Relaxed structures: I4/mmm Gd2BiO2(001) on I-4 ZnAl2Te4(100)

9 cells of Gd2BiO2(001) on 2 of ZnAl2Te4(100), with [100] along [001]; the film is strained by +3.1% and +1.6% in the plane and −1.1% along its normal. The learned potential PET-MAD placed the film on the substrate, for up to three pairs of terminations. DFT then relaxed up to 6 Å on each side of the interface, with the rest of the substrate held and the rest of the film rigid, and the same atoms of each slab alone.

The interface (24 Al, 18 Bi, 36 Gd, 36 O, 48 Te and 12 Zn atoms), relaxed in r2SCAN+rVV10:
174
Lattice="0 11.8358 0 -12.012 0 0 0 0 44.8" pbc="T T F"
Te -7.456 7.337 6.953
Te -1.45 7.337 6.953
Te -10.567 10.41 7.036
Te -4.561 10.41 7.036
Al -6.044 8.815 8.458
Al -0.038 8.815 8.458
Zn -8.61 6.426 8.981
Zn -2.604 6.426 8.981
Al -9.418 11.357 9.05
Al -3.412 11.357 9.05
Te -10.584 1.603 10.058
Te -4.578 1.603 10.058
Te -7.423 4.353 10.088
Te -1.417 4.353 10.088
Te -10.53 7.556 10.289
Te -4.524 7.556 10.289
Te -7.498 10.209 10.28
Te -1.492 10.209 10.28
Zn -6.01 0.029 11.697
Zn -0.004 0.029 11.697
Al -8.997 2.972 11.689
Al -2.991 2.972 11.689
Al -12.007 5.905 11.684
Al -6.001 5.905 11.684
Te -7.575 7.488 13.098
Te -1.569 7.488 13.098
Te -10.422 10.266 13.118
Te -4.416 10.266 13.118
Te -7.44 1.57 13.274
Te -1.434 1.57 13.274
Te -10.599 4.348 13.254
Te -4.593 4.348 13.254
Al -9.009 0 14.688
Al -3.003 0 14.688
Zn -9.009 5.918 14.688
Zn -3.003 5.918 14.688
Al -6.006 8.877 14.688
Al 0 8.877 14.688
Te -10.578 1.57 16.101
Te -4.572 1.57 16.101
Te -7.419 4.348 16.121
Te -1.413 4.348 16.121
Te -10.443 7.488 16.277
Te -4.437 7.488 16.277
Te -7.596 10.266 16.257
Te -1.59 10.266 16.257
Zn -6.006 0 17.691
Zn 0 0 17.691
Al -9.009 2.959 17.691
Al -3.003 2.959 17.691
Al -6.006 5.918 17.691
Al 0 5.918 17.691
Te -7.575 7.488 19.104
Te -1.569 7.488 19.104
Te -10.422 10.266 19.124
Te -4.416 10.266 19.124
Te -7.44 1.57 19.28
Te -1.434 1.57 19.28
Te -10.599 4.348 19.26
Te -4.593 4.348 19.26
Zn -9.089 5.982 20.722
Zn -3.058 5.972 20.702
Al -6.016 8.91 20.715
Al -0.037 8.918 20.684
Al -8.948 11.775 20.714
Al -2.992 11.809 20.695
Te -10.738 1.367 21.939
Te -7.324 4.394 21.948
Te -1.342 4.524 22.113
Te -4.583 1.451 22.193
Te -4.514 7.494 22.349
Te -1.612 10.246 22.291
Te -10.558 7.582 22.351
Te -7.444 10.327 22.376
Al -9.061 2.883 23.18
Al -2.88 2.942 23.471
Al -6.509 6.273 23.717
Zn -11.394 11.063 23.844
Al -0.428 6.307 23.916
Zn -5.213 11.443 24.137
Te -10.138 4.785 24.677
Te -1.251 1.436 24.941
Te -4.557 4.492 24.965
Te -8.433 1.169 25.072
Gd -2.771 6.811 26.777
Gd -6.82 6.859 26.828
Gd -10.814 10.948 26.811
Gd -2.851 11.001 26.779
Gd -10.889 6.837 26.856
Gd -6.765 10.962 26.854
Gd -10.835 2.958 27.013
Gd -6.804 2.957 27.018
Gd -2.815 2.966 27.111
O -2.816 8.896 27.661
O -8.836 6.927 27.801
O -4.795 6.917 27.791
O -10.842 8.905 27.766
O -6.8 8.895 27.754
O -8.807 10.853 27.845
O -0.835 10.884 27.798
O -0.841 6.914 27.888
O -4.795 10.879 27.891
O -10.832 0.972 28.017
O -10.858 4.97 28.044
O -6.832 4.971 27.961
O -2.785 4.998 28.029
O -6.778 0.984 28.054
O -2.851 0.958 28.06
O -4.829 2.95 28.097
O -8.82 3.002 28.052
O -0.808 2.995 28.094
Gd -8.827 8.896 28.934
Gd -4.785 8.879 28.921
Gd -0.842 8.927 28.918
Gd -0.809 0.949 29.107
Gd -8.822 0.966 29.087
Gd -8.832 4.994 29.093
Gd -4.824 5.001 29.085
Gd -4.819 0.959 29.188
Gd -0.813 4.987 29.172
Bi -10.827 2.978 31.247
Bi -6.823 2.978 31.247
Bi -2.819 2.978 31.247
Bi -10.827 6.923 31.247
Bi -6.823 6.923 31.247
Bi -2.819 6.923 31.247
Bi -10.827 10.868 31.247
Bi -6.823 10.868 31.247
Bi -2.819 10.868 31.247
Gd -8.838 1.008 33.422
Gd -4.834 1.008 33.422
Gd -0.83 1.008 33.422
Gd -8.838 4.954 33.422
Gd -4.834 4.954 33.422
Gd -0.83 4.954 33.422
Gd -8.838 8.899 33.422
Gd -4.834 8.899 33.422
Gd -0.83 8.899 33.422
O -10.838 1.007 34.46
O -6.834 1.007 34.46
O -2.83 1.007 34.46
O -8.836 2.979 34.481
O -4.832 2.979 34.481
O -0.828 2.979 34.481
O -10.838 4.952 34.46
O -6.834 4.952 34.46
O -2.83 4.952 34.46
O -8.836 6.925 34.481
O -4.832 6.925 34.481
O -0.828 6.925 34.481
O -10.838 8.898 34.46
O -6.834 8.898 34.46
O -2.83 8.898 34.46
O -8.836 10.87 34.481
O -4.832 10.87 34.481
O -0.828 10.87 34.481
Gd -10.84 2.979 35.525
Gd -6.836 2.979 35.525
Gd -2.832 2.979 35.525
Gd -10.84 6.924 35.525
Gd -6.836 6.924 35.525
Gd -2.832 6.924 35.525
Gd -10.84 10.87 35.525
Gd -6.836 10.87 35.525
Gd -2.832 10.87 35.525
Bi -8.838 1.005 37.967
Bi -4.834 1.005 37.967
Bi -0.83 1.005 37.967
Bi -8.838 4.95 37.967
Bi -4.834 4.95 37.967
Bi -0.83 4.95 37.967
Bi -8.838 8.896 37.967
Bi -4.834 8.896 37.967
Bi -0.83 8.896 37.967

The strained slab of I4/mmm Gd2BiO2(001) alone (18 Bi, 36 Gd and 36 O atoms), relaxed in r2SCAN+rVV10:
90
Lattice="0 11.8358 0 -12.012 0 0 0 0 24" pbc="T T F"
Gd -10.842 2.979 6.492
Gd -6.838 2.979 6.492
Gd -2.834 2.979 6.492
Gd -10.842 6.924 6.492
Gd -6.838 6.924 6.492
Gd -2.834 6.925 6.492
Gd -10.842 10.87 6.492
Gd -6.838 10.87 6.492
Gd -2.834 10.87 6.492
O -10.842 1.006 7.444
O -6.838 1.006 7.444
O -2.834 1.006 7.444
O -8.84 2.979 7.412
O -4.836 2.979 7.412
O -0.832 2.979 7.412
O -10.842 4.952 7.444
O -6.838 4.952 7.444
O -2.834 4.952 7.444
O -8.84 6.924 7.412
O -4.836 6.924 7.412
O -0.832 6.924 7.412
O -10.842 8.897 7.444
O -6.838 8.897 7.444
O -2.834 8.897 7.444
O -8.84 10.87 7.411
O -4.836 10.87 7.411
O -0.832 10.87 7.412
Gd -8.84 1.006 8.651
Gd -4.836 1.006 8.651
Gd -0.832 1.006 8.651
Gd -8.84 4.952 8.651
Gd -4.836 4.952 8.651
Gd -0.832 4.952 8.651
Gd -8.84 8.897 8.651
Gd -4.836 8.897 8.651
Gd -0.832 8.897 8.651
Bi -10.842 2.979 10.683
Bi -6.838 2.979 10.683
Bi -2.834 2.979 10.683
Bi -10.842 6.924 10.683
Bi -6.838 6.924 10.683
Bi -2.834 6.924 10.683
Bi -10.842 10.869 10.683
Bi -6.838 10.869 10.683
Bi -2.834 10.869 10.683
Gd -8.853 1.009 12.858
Gd -4.849 1.009 12.858
Gd -0.845 1.009 12.858
Gd -8.853 4.954 12.858
Gd -4.849 4.954 12.858
Gd -0.845 4.954 12.858
Gd -8.853 8.9 12.858
Gd -4.849 8.9 12.858
Gd -0.845 8.9 12.858
O -10.853 1.008 13.896
O -6.849 1.008 13.896
O -2.845 1.008 13.896
O -8.852 2.98 13.917
O -4.848 2.98 13.917
O -0.844 2.98 13.917
O -10.853 4.953 13.896
O -6.849 4.953 13.896
O -2.845 4.953 13.896
O -8.852 6.926 13.917
O -4.848 6.926 13.917
O -0.844 6.926 13.917
O -10.853 8.898 13.896
O -6.849 8.898 13.896
O -2.845 8.898 13.896
O -8.852 10.871 13.917
O -4.848 10.871 13.917
O -0.844 10.871 13.917
Gd -10.856 2.98 14.961
Gd -6.852 2.98 14.961
Gd -2.848 2.98 14.961
Gd -10.856 6.925 14.961
Gd -6.852 6.925 14.961
Gd -2.848 6.925 14.961
Gd -10.856 10.87 14.961
Gd -6.852 10.87 14.961
Gd -2.848 10.87 14.961
Bi -8.853 1.006 17.403
Bi -4.849 1.006 17.403
Bi -0.845 1.006 17.403
Bi -8.853 4.951 17.403
Bi -4.849 4.951 17.403
Bi -0.845 4.951 17.403
Bi -8.853 8.897 17.403
Bi -4.849 8.897 17.403
Bi -0.845 8.897 17.403

The interface (24 Al, 18 Bi, 36 Gd, 36 O, 48 Te and 12 Zn atoms), relaxed in r2SCAN+rVV10:
174
Lattice="0 11.8358 0 -12.012 0 0 0 0 43.2" pbc="T T F"
Te -7.456 7.337 6.607
Te -1.45 7.337 6.607
Te -10.567 10.41 6.691
Te -4.561 10.41 6.691
Al -6.044 8.815 8.113
Al -0.038 8.815 8.113
Zn -8.61 6.426 8.635
Zn -2.604 6.426 8.635
Al -9.418 11.357 8.705
Al -3.412 11.357 8.705
Te -10.584 1.603 9.713
Te -4.578 1.603 9.713
Te -7.423 4.353 9.743
Te -1.417 4.353 9.743
Te -10.53 7.556 9.943
Te -4.524 7.556 9.943
Te -7.498 10.209 9.934
Te -1.492 10.209 9.934
Al -8.997 2.972 11.344
Al -2.991 2.972 11.344
Al -12.007 5.905 11.339
Al -6.001 5.905 11.339
Zn -6.01 0.029 11.352
Zn -0.004 0.029 11.352
Te -7.575 7.488 12.752
Te -1.569 7.488 12.752
Te -10.422 10.266 12.773
Te -4.416 10.266 12.773
Te -7.44 1.57 12.929
Te -1.434 1.57 12.929
Te -10.599 4.348 12.909
Te -4.593 4.348 12.909
Al -9.009 0 14.342
Al -3.003 0 14.342
Zn -9.009 5.918 14.342
Zn -3.003 5.918 14.342
Al -6.006 8.877 14.342
Al 0 8.877 14.342
Te -10.578 1.57 15.755
Te -4.572 1.57 15.755
Te -7.419 4.348 15.776
Te -1.413 4.348 15.776
Te -10.443 7.488 15.932
Te -4.437 7.488 15.932
Te -7.596 10.266 15.912
Te -1.59 10.266 15.912
Zn -6.006 0 17.345
Zn 0 0 17.345
Al -9.009 2.959 17.345
Al -3.003 2.959 17.345
Al -6.006 5.918 17.345
Al 0 5.918 17.345
Te -7.575 7.488 18.758
Te -1.569 7.488 18.758
Te -10.422 10.266 18.779
Te -4.416 10.266 18.779
Te -7.44 1.57 18.935
Te -1.434 1.57 18.935
Te -10.599 4.348 18.915
Te -4.593 4.348 18.915
Zn -2.984 5.91 20.347
Al -6.022 8.905 20.311
Al -0.015 8.9 20.335
Al -3.017 11.824 20.317
Al -8.997 0 20.401
Zn -9.071 5.953 20.395
Te -4.627 1.526 21.708
Te -1.168 4.457 21.691
Te -7.539 4.24 21.768
Te -4.49 7.51 21.878
Te -1.682 10.206 21.901
Te -10.541 1.498 21.966
Te -10.451 7.633 21.982
Te -7.501 10.287 21.98
Al -2.796 2.853 23.048
Al -6.167 5.927 23.226
Zn -0.058 11.698 23.342
Al -0.17 6.224 23.45
Zn -5.522 11.493 23.396
Al -8.983 2.952 23.644
Te -3.871 4.926 24.204
Te -2.015 1.088 24.831
Te -10.253 5.022 24.837
Bi -7.353 7.003 25.483
Te -8.556 1.034 25.621
Bi -8.527 9.85 25.593
Bi -11.614 10.287 25.598
Bi -0.83 7.5 25.839
Bi -0.573 3.464 25.946
Bi -7.429 3.918 25.945
Bi -4.382 7.992 25.865
Bi -4.815 11.003 25.935
Bi -4.494 3.508 26.533
Gd -10.463 1.565 28.222
Gd -10.455 5.494 28.225
Gd -6.487 1.531 28.295
Gd -2.431 1.577 28.251
Gd -2.466 5.503 28.327
Gd -2.473 9.41 28.275
Gd -10.405 9.447 28.381
Gd -6.46 9.431 28.374
Gd -6.377 5.529 28.459
O -0.438 1.539 29.285
O -8.473 1.565 29.302
O -4.438 1.551 29.28
O -10.441 3.529 29.278
O -8.468 5.51 29.324
O -0.421 5.493 29.302
O -10.437 7.431 29.319
O -0.452 9.436 29.329
O -10.446 11.448 29.335
O -2.429 11.428 29.269
O -6.428 3.496 29.438
O -2.428 3.51 29.387
O -2.425 7.483 29.386
O -4.422 9.479 29.392
O -6.47 11.433 29.389
O -4.393 5.518 29.496
O -6.446 7.497 29.478
O -8.45 9.44 29.454
Gd -0.418 3.519 30.438
Gd -0.453 11.417 30.44
Gd -8.465 3.53 30.456
Gd -4.42 3.49 30.518
Gd -8.47 7.448 30.53
Gd -4.408 7.517 30.541
Gd -0.426 7.464 30.462
Gd -8.465 11.449 30.508
Gd -4.423 11.445 30.458
Bi -10.445 1.559 32.594
Bi -6.441 1.559 32.594
Bi -2.437 1.559 32.594
Bi -10.445 5.504 32.594
Bi -6.441 5.504 32.594
Bi -2.437 5.504 32.594
Bi -10.445 9.449 32.594
Bi -6.441 9.449 32.594
Bi -2.437 9.449 32.594
Gd -8.446 3.532 34.593
Gd -4.442 3.532 34.593
Gd -0.438 3.532 34.593
Gd -8.446 7.478 34.593
Gd -4.442 7.478 34.593
Gd -0.438 7.478 34.593
Gd -8.446 11.423 34.593
Gd -4.442 11.423 34.593
Gd -0.438 11.423 34.593
O -8.444 1.562 35.827
O -4.44 1.562 35.827
O -0.436 1.562 35.827
O -10.445 3.533 35.794
O -6.441 3.533 35.794
O -2.437 3.533 35.794
O -8.444 5.508 35.827
O -4.44 5.508 35.827
O -0.436 5.508 35.827
O -10.445 7.478 35.794
O -6.441 7.478 35.794
O -2.437 7.478 35.794
O -8.444 9.453 35.827
O -4.44 9.453 35.827
O -0.436 9.453 35.827
O -10.445 11.423 35.794
O -6.441 11.423 35.794
O -2.437 11.423 35.794
Gd -10.446 1.562 36.689
Gd -6.442 1.562 36.689
Gd -2.438 1.562 36.689
Gd -10.446 5.507 36.689
Gd -6.442 5.507 36.689
Gd -2.438 5.507 36.689
Gd -10.446 9.453 36.689
Gd -6.442 9.453 36.689
Gd -2.438 9.453 36.689

The strained slab of I4/mmm Gd2BiO2(001) alone (18 Bi, 36 Gd and 36 O atoms), relaxed in r2SCAN+rVV10:
90
Lattice="0 11.8358 0 -12.012 0 0 0 0 25.6" pbc="T T F"
Bi -9.133 6.613 7.15
Bi -8.637 0.89 7.283
Bi -7.87 3.744 7.313
Bi -1.073 2.964 7.363
Bi -4.041 11.245 7.389
Bi -0.985 11.692 7.45
Bi -4.109 3.375 7.533
Bi -0.012 7.349 7.506
Bi -4.327 8.156 7.539
Gd -2.462 5.533 9.844
Gd -10.509 1.594 9.905
Gd -6.458 1.634 9.867
Gd -6.451 5.544 9.851
Gd -10.498 5.576 9.95
Gd -10.549 9.438 9.858
Gd -6.347 9.48 9.86
Gd -2.492 1.59 10.031
Gd -2.49 9.502 9.965
O -8.466 9.474 10.771
O -4.467 5.553 10.92
O -6.456 7.529 10.931
O -10.482 11.44 10.919
O -6.459 11.465 10.909
O -8.472 1.607 10.964
O -4.507 1.607 11.039
O -0.465 1.592 11.047
O -10.469 3.568 10.953
O -6.476 3.603 10.965
O -2.469 3.609 11.048
O -0.483 5.538 10.979
O -8.445 5.57 10.954
O -10.47 7.536 11.027
O -2.464 7.498 11.001
O -0.448 9.479 10.974
O -4.476 9.501 11.055
O -2.483 11.442 11.11
Gd -8.441 7.551 12.032
Gd -8.464 11.434 11.973
Gd -8.469 3.583 12.057
Gd -4.482 3.606 12.077
Gd -0.465 3.583 12.096
Gd -4.462 7.49 12.069
Gd -0.486 7.504 12.091
Gd -0.447 11.447 12.104
Gd -4.507 11.478 12.135
Bi -10.479 1.599 14.242
Bi -6.475 1.599 14.242
Bi -2.471 1.599 14.242
Bi -10.479 5.544 14.242
Bi -6.475 5.544 14.242
Bi -2.471 5.544 14.242
Bi -10.479 9.489 14.242
Bi -6.475 9.489 14.242
Bi -2.471 9.489 14.242
Gd -8.48 3.573 16.24
Gd -4.476 3.573 16.24
Gd -0.472 3.573 16.24
Gd -8.48 7.518 16.24
Gd -4.476 7.518 16.24
Gd -0.472 7.518 16.24
Gd -8.48 11.463 16.24
Gd -4.476 11.463 16.24
Gd -0.472 11.463 16.24
O -10.479 3.573 17.442
O -6.475 3.573 17.442
O -2.471 3.573 17.442
O -10.479 7.518 17.442
O -6.475 7.518 17.442
O -2.471 7.518 17.442
O -10.479 11.464 17.442
O -6.475 11.464 17.442
O -2.471 11.464 17.442
O -8.478 1.603 17.474
O -4.474 1.603 17.474
O -0.47 1.603 17.474
O -8.478 5.548 17.474
O -4.474 5.548 17.474
O -0.47 5.548 17.474
O -8.478 9.493 17.474
O -4.474 9.493 17.474
O -0.47 9.493 17.474
Gd -10.48 1.602 18.337
Gd -6.476 1.602 18.337
Gd -2.472 1.602 18.337
Gd -10.48 5.548 18.337
Gd -6.476 5.548 18.337
Gd -2.472 5.548 18.337
Gd -10.48 9.493 18.337
Gd -6.476 9.493 18.337
Gd -2.472 9.493 18.337
